Relaxed surfaces of WB2 (R-3m)

Miller indices refer to the conventional cell with roughly a = 3.0 Å, c = 44.1 Å. A slab's termination, or an adsorbate's site, needn't be the most stable one. Unless it was free, the lattice is the bulk crystal's, which may come from another functional.

A (10-17) slab with NH3 added as an adsorbate (96 B, 3 H, 1 N and 48 W atoms), relaxed in r2SCAN with the first 72 atoms held:
148
Lattice="8.8934 0 0 -1.4822 15.9011 0 0 0 23.6979" pbc="T T F"
B -0.057 6.902 6.342
B 2.908 6.902 6.342
B 5.872 6.902 6.342
B -0.057 10.361 6.449
B 2.908 10.361 6.449
B 5.872 10.361 6.449
W 1.425 8.621 6.488
W 4.39 8.621 6.488
W 7.354 8.621 6.488
B -0.057 14.727 6.898
B 2.908 14.727 6.898
B 5.872 14.727 6.898
B 1.425 6.426 7
B 4.39 6.426 7
B 7.354 6.426 7
B 1.425 10.907 6.959
B 4.39 10.907 6.959
B 7.354 10.907 6.959
W 2.908 0.538 7.096
W 5.872 0.538 7.096
W 8.837 0.538 7.096
B 1.425 2.399 7.135
B 4.39 2.399 7.135
B 7.354 2.399 7.135
W -0.057 4.728 7.161
W 2.908 4.728 7.161
W 5.872 4.728 7.161
W -0.057 12.522 7.625
W 2.908 12.522 7.625
W 5.872 12.522 7.625
B 1.425 14.31 7.679
B 4.39 14.31 7.679
B 7.354 14.31 7.679
B -0.057 2.603 8.074
B 2.908 2.603 8.074
B 5.872 2.603 8.074
B 1.425 3.581 8.537
B 4.39 3.581 8.537
B 7.354 3.581 8.537
B 1.425 7.826 8.548
B 4.39 7.826 8.548
B 7.354 7.826 8.548
W -0.057 9.593 8.754
W 2.908 9.593 8.754
W 5.872 9.593 8.754
B 1.425 11.365 8.913
B 4.39 11.365 8.913
B 7.354 11.365 8.913
B 1.425 15.574 9.164
B 4.39 15.574 9.164
B 7.354 15.574 9.164
W 1.425 1.463 9.424
W 4.39 1.463 9.424
W 7.354 1.463 9.424
W 1.425 5.678 9.387
W 4.39 5.678 9.387
W 7.354 5.678 9.387
B -0.057 7.514 9.557
B 2.908 7.514 9.557
B 5.872 7.514 9.557
B -0.057 11.696 9.745
B 2.908 11.696 9.745
B 5.872 11.696 9.745
W 1.425 13.496 9.981
W 4.39 13.496 9.981
W 7.354 13.496 9.981
B -0.057 15.302 10.211
B 2.908 15.302 10.211
B 5.872 15.302 10.211
B 1.425 3.618 10.337
B 4.39 3.618 10.337
B 7.354 3.618 10.337
B -0.061 4.541 10.795
B 2.912 4.542 10.795
B 5.872 4.541 10.808
B -0.057 8.76 10.927
B 2.908 8.76 10.927
B 5.873 8.76 10.928
W 1.425 10.56 11.157
W 4.391 10.569 11.163
W 7.356 10.563 11.155
B -0.057 12.36 11.392
B 2.912 12.363 11.398
B 5.868 12.363 11.398
B 1.426 0.641 11.576
B 4.391 0.645 11.583
B 7.354 0.646 11.583
W -0.064 6.698 11.715
W 2.917 6.697 11.715
W 5.872 6.694 11.714
W -0.051 2.477 11.753
W 2.905 2.477 11.753
W 5.873 2.476 11.762
B 1.427 8.481 11.974
B 4.392 8.489 11.977
B 7.352 8.485 11.975
B 1.428 12.686 12.222
B 4.391 12.705 12.224
B 7.352 12.686 12.223
W -0.057 14.465 12.38
W 2.905 14.469 12.391
W 5.876 14.47 12.391
B 5.872 0.343 12.609
B 2.9 0.366 12.61
B 8.844 0.366 12.61
B -0.066 4.572 12.579
B 2.916 4.572 12.579
B 5.872 4.572 12.617
B 1.425 5.569 13.017
B 4.394 5.549 13.061
B 7.35 5.553 13.062
B 1.433 9.745 13.447
B 4.391 9.741 13.459
B 7.346 9.748 13.453
W -0.056 11.526 13.513
W 2.924 11.54 13.523
W 5.855 11.542 13.523
W 4.365 3.435 13.998
W 7.377 3.439 14
W 1.424 3.521 13.957
B -0.054 5.704 14.019
B 2.904 5.711 14.016
B 5.871 5.779 14.005
W 1.427 7.615 14.047
W 4.381 7.613 14.044
W 7.362 7.619 14.044
B -0.031 1.7 14.06
B 2.882 1.699 14.061
B 5.872 1.728 14.134
B 1.424 13.181 14.094
B 7.357 13.181 14.094
B -0.054 9.334 14.23
B 2.91 9.33 14.245
B 5.869 9.321 14.243
B 4.39 13.01 14.518
W 1.444 15.43 14.634
W 7.336 15.431 14.633
B -0.057 13.698 14.674
B 2.908 13.683 14.687
B 5.872 13.683 14.686
W 4.39 15.422 14.662
B 4.374 1.27 14.815
B 7.371 1.271 14.812
B 1.425 1.308 14.981
N 1.428 1.845 16.527
H 0.6 2.42 16.71
H 2.275 2.392 16.709
H 1.412 1.068 17.186

A (10-17) slab (96 B and 48 W atoms), relaxed in r2SCAN with the first 72 atoms held:
144
Lattice="8.8934 0 0 -1.4822 15.9011 0 0 0 23.6979" pbc="T T F"
B -0.057 6.902 6.342
B 2.908 6.902 6.342
B 5.872 6.902 6.342
B -0.057 10.361 6.449
B 2.908 10.361 6.449
B 5.872 10.361 6.449
W 1.425 8.621 6.488
W 4.39 8.621 6.488
W 7.354 8.621 6.488
B -0.057 14.727 6.898
B 2.908 14.727 6.898
B 5.872 14.727 6.898
B 1.425 6.426 7
B 4.39 6.426 7
B 7.354 6.426 7
B 1.425 10.907 6.959
B 4.39 10.907 6.959
B 7.354 10.907 6.959
W 2.908 0.538 7.096
W 5.872 0.538 7.096
W 8.837 0.538 7.096
B 1.425 2.399 7.135
B 4.39 2.399 7.135
B 7.354 2.399 7.135
W -0.057 4.728 7.161
W 2.908 4.728 7.161
W 5.872 4.728 7.161
W -0.057 12.522 7.625
W 2.908 12.522 7.625
W 5.872 12.522 7.625
B 1.425 14.31 7.679
B 4.39 14.31 7.679
B 7.354 14.31 7.679
B -0.057 2.603 8.074
B 2.908 2.603 8.074
B 5.872 2.603 8.074
B 1.425 3.581 8.537
B 4.39 3.581 8.537
B 7.354 3.581 8.537
B 1.425 7.826 8.548
B 4.39 7.826 8.548
B 7.354 7.826 8.548
W -0.057 9.593 8.754
W 2.908 9.593 8.754
W 5.872 9.593 8.754
B 1.425 11.365 8.913
B 4.39 11.365 8.913
B 7.354 11.365 8.913
B 1.425 15.574 9.164
B 4.39 15.574 9.164
B 7.354 15.574 9.164
W 1.425 1.463 9.424
W 4.39 1.463 9.424
W 7.354 1.463 9.424
W 1.425 5.678 9.387
W 4.39 5.678 9.387
W 7.354 5.678 9.387
B -0.057 7.514 9.557
B 2.908 7.514 9.557
B 5.872 7.514 9.557
B -0.057 11.696 9.745
B 2.908 11.696 9.745
B 5.872 11.696 9.745
W 1.425 13.496 9.981
W 4.39 13.496 9.981
W 7.354 13.496 9.981
B -0.057 15.302 10.211
B 2.908 15.302 10.211
B 5.872 15.302 10.211
B 1.425 3.618 10.337
B 4.39 3.618 10.337
B 7.354 3.618 10.337
B -0.057 4.543 10.803
B 2.908 4.542 10.803
B 5.872 4.543 10.802
B -0.056 8.76 10.929
B 2.908 8.76 10.929
B 5.873 8.76 10.929
W 1.426 10.565 11.157
W 4.39 10.565 11.158
W 7.355 10.565 11.157
B -0.057 12.364 11.394
B 2.908 12.365 11.393
B 5.872 12.365 11.393
B 1.426 0.649 11.583
B 4.39 0.648 11.582
B 7.355 0.648 11.582
W -0.056 6.698 11.717
W 2.908 6.699 11.717
W 5.873 6.698 11.717
W -0.056 2.483 11.755
W 2.909 2.483 11.757
W 5.873 2.483 11.753
B 1.426 8.486 11.977
B 4.39 8.486 11.976
B 7.355 8.486 11.976
B 1.426 12.694 12.223
B 4.39 12.694 12.222
B 7.355 12.694 12.223
W -0.056 14.469 12.383
W 2.909 14.469 12.383
W 5.872 14.469 12.383
B 2.908 0.331 12.589
B 5.872 0.334 12.589
B 8.836 0.332 12.589
B -0.058 4.578 12.6
B 2.907 4.578 12.601
B 5.871 4.578 12.599
B 1.426 5.56 13.065
B 4.39 5.559 13.064
B 7.355 5.559 13.064
B 7.355 9.75 13.461
B 1.426 9.75 13.462
B 4.39 9.751 13.461
W -0.057 11.538 13.513
W 2.907 11.538 13.514
W 5.873 11.539 13.514
W 1.423 3.443 13.983
W 4.388 3.441 13.982
W 7.352 3.44 13.982
B -0.057 5.753 14.01
B 2.908 5.756 14.008
B 5.872 5.752 14.008
W 1.426 7.622 14.045
W 4.391 7.622 14.044
W 7.355 7.622 14.044
B -0.057 1.741 14.146
B 5.871 1.737 14.133
B 2.907 1.744 14.155
B -0.056 9.334 14.244
B 2.908 9.334 14.243
B 5.873 9.334 14.241
B 1.425 13.151 14.182
B 4.39 13.157 14.17
B 7.354 13.151 14.182
W 1.425 15.44 14.649
W 4.39 15.44 14.65
W 7.354 15.44 14.649
B -0.057 13.699 14.685
B 2.907 13.7 14.686
B 5.872 13.699 14.686
B 1.424 1.254 14.794
B 4.391 1.254 14.792
B 7.353 1.255 14.792
